Relaxed structures: Fm-3m LiBr(100) on I-42d CuBSe2(101)

4 cells of LiBr(100) on 2 of CuBSe2(101), with [001] along [010]; the film is strained by +1.0% and −3.1% in the plane and +1.0% along its normal. The learned potential PET-MAD placed the film on the substrate, for up to three pairs of terminations. DFT then relaxed up to 6 Å on each side of the interface, with the rest of the substrate held and the rest of the film rigid, and the same atoms of each slab alone.

The interface (16 B, 28 Br, 16 Cu, 28 Li and 32 Se atoms), relaxed in r2SCAN+rVV10:
120
Lattice="5.2733 0 0 0 10.9908 0 0 0 50.4" pbc="T T F"
Se 3.919 0.525 6.953
Se 1.282 6.02 6.953
Se 3.727 3.812 7.651
Se 1.09 9.307 7.651
B 2.926 1.992 7.837
B 0.29 7.487 7.837
B 2.629 5.412 8.371
B 5.266 10.907 8.371
Se 1.237 1.632 8.767
Se 3.874 7.128 8.767
Cu 5.215 3.471 9.499
Cu 2.579 8.966 9.499
Se 1.568 5.069 10.125
Se 4.205 10.565 10.125
Cu 2.64 1.29 10.658
Cu 0.004 6.785 10.658
Se 3.953 3.096 11.474
Se 1.316 8.592 11.474
B 2.634 4.658 11.85
B 5.271 10.153 11.85
Se 1.075 0.86 12.418
Se 3.712 6.356 12.418
B 0 2.55 12.996
B 2.637 8.046 12.996
Se 1.318 4.124 13.361
Se 3.955 9.619 13.361
Cu 2.637 0.435 14.153
Cu 0 5.931 14.153
Se 4.198 2.125 14.731
Se 1.562 7.621 14.731
Cu 2.637 3.815 15.309
Cu 0 9.311 15.309
Se 1.318 0.127 16.101
Se 3.955 5.622 16.101
B 0 1.7 16.466
B 2.637 7.196 16.466
Se 1.075 3.39 17.044
Se 3.712 8.886 17.044
B 0 5.08 17.623
B 2.637 10.576 17.623
Se 3.955 1.159 17.988
Se 1.318 6.654 17.988
Cu 2.637 2.965 18.779
Cu 0 8.461 18.779
Se 4.189 4.658 19.34
Se 1.56 10.148 19.382
Cu 2.625 6.33 19.942
Cu 5.235 0.811 19.959
Se 1.293 2.641 20.671
Se 3.928 8.152 20.714
B 0.001 4.21 21.055
B 2.636 9.707 21.131
Se 1.042 5.919 21.639
Se 3.693 0.414 21.706
B 2.557 2.116 22.211
B 5.2 7.618 22.244
Se 3.921 3.683 22.546
Se 1.261 9.186 22.661
Cu 2.826 5.7 23.068
Cu 0.226 0.315 23.182
Se 1.872 1.729 24.086
Se 4.481 7.053 24.062
Cu 2.395 7.947 24.236
Cu 0.007 3.002 24.289
Br 4.566 4.086 26.48
Br 1.928 7.202 26.723
Li 4.594 7.385 26.67
Li 1.916 4.059 26.807
Br 4.565 9.965 26.886
Li 1.927 9.918 27.09
Li 4.541 1.557 27.162
Br 1.913 1.528 27.363
Br 1.931 4.419 29.622
Br 4.567 7.065 29.584
Li 4.564 9.833 29.597
Li 1.931 7.097 29.652
Li 1.919 1.602 29.849
Br 4.556 1.635 29.847
Li 4.568 4.364 29.763
Br 1.927 9.77 29.772
Br 1.925 1.602 32.476
Li 4.562 1.602 32.476
Li 1.925 4.35 32.476
Br 4.562 4.35 32.476
Br 1.925 7.097 32.476
Li 4.562 7.097 32.476
Li 1.925 9.845 32.476
Br 4.562 9.845 32.476
Li 1.925 1.602 35.225
Br 4.562 1.602 35.225
Br 1.925 4.35 35.225
Li 4.562 4.35 35.225
Li 1.925 7.097 35.225
Br 4.562 7.097 35.225
Br 1.925 9.845 35.225
Li 4.562 9.845 35.225
Br 1.925 1.602 37.973
Li 4.562 1.602 37.973
Li 1.925 4.35 37.973
Br 4.562 4.35 37.973
Br 1.925 7.097 37.973
Li 4.562 7.097 37.973
Li 1.925 9.845 37.973
Br 4.562 9.845 37.973
Br 4.559 1.599 40.674
Br 1.922 4.347 40.674
Br 4.559 7.095 40.674
Br 1.922 9.843 40.674
Li 1.927 1.61 40.766
Li 4.563 4.357 40.766
Li 1.927 7.105 40.766
Li 4.563 9.853 40.766
Li 4.566 1.605 43.241
Li 1.929 4.353 43.241
Li 4.566 7.101 43.241
Li 1.929 9.848 43.241
Br 1.93 1.6 43.484
Br 4.566 4.348 43.484
Br 1.93 7.095 43.484
Br 4.566 9.843 43.484

The strained slab of Fm-3m LiBr(100) alone (28 Br and 28 Li atoms), relaxed in r2SCAN+rVV10:
56
Lattice="5.2733 0 0 0 10.9908 0 0 0 30.24" pbc="T T F"
Br 1.915 1.609 6.861
Br 4.552 4.357 6.861
Br 1.915 7.104 6.861
Br 4.552 9.852 6.861
Li 4.55 1.611 7.103
Li 1.914 4.359 7.103
Li 4.55 7.107 7.103
Li 1.914 9.854 7.103
Li 1.915 1.612 9.579
Li 4.551 4.36 9.579
Li 1.915 7.107 9.579
Li 4.551 9.855 9.579
Br 4.552 1.61 9.672
Br 1.915 4.358 9.672
Br 4.552 7.106 9.672
Br 1.915 9.853 9.672
Br 1.914 1.611 12.371
Li 4.551 1.611 12.371
Li 1.914 4.359 12.371
Br 4.551 4.359 12.371
Br 1.914 7.107 12.371
Li 4.551 7.107 12.371
Li 1.914 9.855 12.371
Br 4.551 9.855 12.371
Li 1.914 1.611 15.12
Br 4.551 1.611 15.12
Br 1.914 4.359 15.12
Li 4.551 4.359 15.12
Li 1.914 7.107 15.12
Br 4.551 7.107 15.12
Br 1.914 9.855 15.12
Li 4.551 9.855 15.12
Br 1.914 1.611 17.868
Li 4.551 1.611 17.868
Li 1.914 4.359 17.868
Br 4.551 4.359 17.868
Br 1.914 7.107 17.868
Li 4.551 7.107 17.868
Li 1.914 9.855 17.868
Br 4.551 9.855 17.868
Br 4.547 1.609 20.569
Br 1.911 4.357 20.569
Br 4.547 7.104 20.569
Br 1.911 9.852 20.569
Li 1.915 1.619 20.66
Li 4.552 4.367 20.66
Li 1.915 7.115 20.66
Li 4.552 9.862 20.66
Li 4.555 1.615 23.136
Li 1.918 4.363 23.136
Li 4.555 7.11 23.136
Li 1.918 9.858 23.136
Br 1.918 1.61 23.379
Br 4.555 4.357 23.379
Br 1.918 7.105 23.379
Br 4.555 9.853 23.379

The interface (16 B, 28 Br, 16 Cu, 28 Li and 32 Se atoms), relaxed in r2SCAN+rVV10:
120
Lattice="5.2733 0 0 0 10.9908 0 0 0 50.4" pbc="T T F"
Se 1.959 2.655 6.797
Se 4.596 8.151 6.797
Cu 0.083 1.523 7.067
Cu 2.72 7.018 7.067
Cu 0.25 3.924 7.849
Cu 2.887 9.419 7.849
Se 3.881 0.511 8.399
Se 1.244 6.006 8.399
B 2.577 2.156 8.697
B 5.213 7.652 8.697
Se 3.709 3.82 9.326
Se 1.072 9.315 9.326
B 0.003 0.025 9.895
B 2.639 5.52 9.895
Se 1.303 1.599 10.262
Se 3.94 7.095 10.262
Cu 5.271 3.41 11.052
Cu 2.634 8.906 11.052
Se 1.562 5.089 11.627
Se 4.199 10.585 11.627
Cu 2.637 1.285 12.201
Cu 0 6.781 12.201
Se 3.955 3.092 12.993
Se 1.318 8.588 12.993
B 2.637 4.666 13.358
B 0 10.161 13.358
Se 1.075 0.86 13.937
Se 3.712 6.356 13.937
B 0 2.55 14.515
B 2.637 8.046 14.515
Se 1.318 4.124 14.88
Se 3.955 9.619 14.88
Cu 2.637 0.435 15.671
Cu 0 5.931 15.671
Se 4.198 2.125 16.25
Se 1.562 7.621 16.25
Cu 2.637 3.815 16.828
Cu 0 9.311 16.828
Se 1.318 0.127 17.62
Se 3.955 5.622 17.62
B 0 1.7 17.985
B 2.637 7.196 17.985
Se 1.075 3.39 18.563
Se 3.712 8.886 18.563
B 5.262 5.086 19.134
B 2.627 10.582 19.127
Se 3.943 1.155 19.503
Se 1.309 6.647 19.511
Cu 2.623 2.952 20.357
Cu 5.26 8.448 20.35
Se 1.562 10.171 20.842
Se 4.192 4.68 20.855
Cu 5.19 0.773 21.479
Cu 2.544 6.276 21.507
Se 1.195 2.612 22.197
Se 3.847 8.108 22.21
B 5.248 4.328 22.6
B 2.624 9.828 22.58
B 2.908 2.24 23.055
B 0.279 7.754 23.102
Se 3.706 0.425 23.316
Se 1.061 5.922 23.353
Se 3.902 3.675 23.991
Se 1.271 9.234 23.978
Br 1.779 2.016 26.92
Br 4.396 10.2 27.066
Li 4.42 2.039 27.195
Br 4.432 4.804 27.245
Br 1.776 7.443 27.186
Li 1.763 10.179 27.24
Li 1.79 4.744 27.329
Li 4.406 7.495 27.381
Li 1.775 1.985 29.786
Br 4.412 1.978 29.848
Li 4.405 10.246 29.79
Br 1.781 4.709 29.942
Li 4.418 4.745 29.885
Li 1.773 7.479 29.854
Br 1.769 10.256 29.874
Br 4.41 7.51 29.96
Br 1.774 1.99 32.642
Li 4.41 1.99 32.642
Li 1.774 4.738 32.642
Br 4.41 4.738 32.642
Br 1.774 7.486 32.642
Li 4.41 7.486 32.642
Li 1.774 10.233 32.642
Br 4.41 10.233 32.642
Li 1.774 1.99 35.39
Br 4.41 1.99 35.39
Br 1.774 4.738 35.39
Li 4.41 4.738 35.39
Li 1.774 7.486 35.39
Br 4.41 7.486 35.39
Br 1.774 10.233 35.39
Li 4.41 10.233 35.39
Br 1.774 1.99 38.138
Li 4.41 1.99 38.138
Li 1.774 4.738 38.138
Br 4.41 4.738 38.138
Br 1.774 7.486 38.138
Li 4.41 7.486 38.138
Li 1.774 10.233 38.138
Br 4.41 10.233 38.138
Br 4.407 1.988 40.839
Br 1.77 4.735 40.839
Br 4.407 7.483 40.839
Br 1.77 10.231 40.839
Li 1.775 1.998 40.931
Li 4.412 4.746 40.931
Li 1.775 7.493 40.931
Li 4.412 10.241 40.931
Li 4.414 1.994 43.406
Li 1.778 4.742 43.406
Li 4.414 7.489 43.406
Li 1.778 10.237 43.406
Br 1.778 1.988 43.649
Br 4.415 4.736 43.649
Br 1.778 7.484 43.649
Br 4.415 10.232 43.649
